Relaxed structures: Ni(001) on Al2O3(100) (β-gallia structure)

The metal film is strained to fit the substrate, and the learned potential PET-MAD placed it. DFT then relaxed the substrate's upper half and the film's two nearest planes, with the rest of the film rigid.

The substrate's slab alone (40 Al and 60 O atoms), relaxed in r2SCAN+rVV10:
100
Lattice="0 5.6114 0 -14.5241 0 0 0 0 27.8233" pbc="T T F"
O -11.619 0.238 5.529
O -8.714 0.238 5.529
O -5.81 0.238 5.529
O -2.905 0.238 5.529
O 0 0.238 5.529
O -11.619 2.686 5.5
O -8.714 2.686 5.5
O -5.81 2.686 5.5
O -2.905 2.686 5.5
O 0 2.686 5.5
Al -13.072 1.467 5.748
Al -10.167 1.467 5.748
Al -7.262 1.467 5.748
Al -4.357 1.467 5.748
Al -1.452 1.467 5.748
Al -11.62 4.261 6.349
Al -8.715 4.261 6.349
Al -5.81 4.261 6.349
Al -2.905 4.261 6.349
Al 0 4.261 6.349
O -13.072 4.24 7.364
O -10.167 4.24 7.364
O -7.262 4.24 7.364
O -4.357 4.24 7.364
O -1.453 4.24 7.364
O -13.072 1.496 7.562
O -10.167 1.496 7.562
O -7.262 1.496 7.562
O -4.357 1.496 7.562
O -1.453 1.496 7.562
Al -11.62 1.459 8.522
Al -8.715 1.459 8.522
Al -5.81 1.459 8.522
Al -2.905 1.459 8.522
Al 0 1.459 8.522
Al -13.072 4.338 9.262
Al -10.167 4.338 9.262
Al -7.262 4.338 9.262
Al -4.357 4.338 9.262
Al -1.452 4.338 9.262
O -11.619 5.516 9.298
O -8.714 5.516 9.298
O -5.81 5.516 9.298
O -2.905 5.516 9.298
O 0 5.516 9.298
O -11.619 2.982 9.437
O -8.714 2.982 9.437
O -5.81 2.982 9.437
O -2.905 2.982 9.437
O 0 2.982 9.437
O -13.072 4.164 11.191
O -10.167 4.164 11.191
O -7.262 4.164 11.191
O -4.357 4.164 11.191
O -1.453 4.164 11.191
O -13.072 1.654 11.305
O -10.167 1.654 11.305
O -7.263 1.654 11.305
O -4.358 1.654 11.305
O -1.453 1.654 11.305
Al -11.62 2.824 11.384
Al -8.715 2.824 11.384
Al -5.81 2.824 11.384
Al -2.905 2.824 11.384
Al -0.001 2.824 11.384
Al -13.071 0.095 12.082
Al -10.166 0.095 12.082
Al -7.262 0.095 12.082
Al -4.357 0.095 12.082
Al -1.452 0.095 12.082
O -11.619 0.058 13.048
O -8.714 0.058 13.048
O -5.809 0.058 13.048
O -2.904 0.058 13.048
O 0 0.058 13.048
O -11.62 2.916 13.268
O -8.715 2.916 13.268
O -5.81 2.916 13.268
O -2.905 2.916 13.268
O -0.001 2.916 13.268
Al -13.072 2.897 14.28
Al -10.167 2.897 14.28
Al -7.263 2.897 14.28
Al -4.358 2.897 14.28
Al -1.453 2.897 14.28
Al -11.619 0.082 14.865
Al -8.715 0.082 14.865
Al -5.81 0.082 14.865
Al -2.905 0.082 14.865
Al 0 0.082 14.865
O -13.072 1.308 15.093
O -10.167 1.308 15.093
O -7.262 1.308 15.093
O -4.357 1.308 15.093
O -1.453 1.308 15.093
O -13.072 4.475 15.118
O -10.167 4.475 15.118
O -7.262 4.475 15.118
O -4.357 4.475 15.118
O -1.453 4.475 15.118

The strained film alone (52 Ni atoms), relaxed in r2SCAN+rVV10:
52
Lattice="0 5.6114 0 -14.5241 0 0 0 0 27.8233" pbc="T T F"
Ni -11.1 0.065 17.529
Ni -5.514 0.496 17.529
Ni -14.452 0.928 17.529
Ni -8.866 1.36 17.529
Ni -3.28 1.791 17.529
Ni -12.217 2.223 17.529
Ni -6.631 2.655 17.529
Ni -1.045 3.086 17.529
Ni -9.983 3.518 17.529
Ni -4.397 3.949 17.529
Ni -13.335 4.381 17.529
Ni -7.748 4.813 17.529
Ni -2.162 5.244 17.529
Ni -3.838 0.064 19.151
Ni -12.776 0.496 19.151
Ni -7.19 0.928 19.151
Ni -1.604 1.359 19.151
Ni -10.542 1.791 19.151
Ni -4.955 2.223 19.151
Ni -13.893 2.654 19.151
Ni -8.307 3.086 19.151
Ni -2.721 3.518 19.151
Ni -11.659 3.949 19.151
Ni -6.073 4.381 19.151
Ni -0.486 4.812 19.151
Ni -9.424 5.244 19.151
Ni -11.102 0.063 20.873
Ni -5.515 0.495 20.873
Ni -14.453 0.926 20.873
Ni -8.867 1.358 20.873
Ni -3.281 1.79 20.873
Ni -12.219 2.221 20.873
Ni -6.633 2.653 20.873
Ni -1.046 3.085 20.873
Ni -9.984 3.516 20.873
Ni -4.398 3.948 20.873
Ni -13.336 4.38 20.873
Ni -7.75 4.811 20.873
Ni -2.164 5.243 20.873
Ni -3.839 0.063 22.606
Ni -12.777 0.495 22.606
Ni -7.191 0.926 22.606
Ni -1.605 1.358 22.606
Ni -10.543 1.79 22.606
Ni -4.957 2.221 22.606
Ni -13.895 2.653 22.606
Ni -8.308 3.085 22.606
Ni -2.722 3.516 22.606
Ni -11.66 3.948 22.606
Ni -6.074 4.38 22.606
Ni -0.488 4.811 22.606
Ni -9.426 5.243 22.606
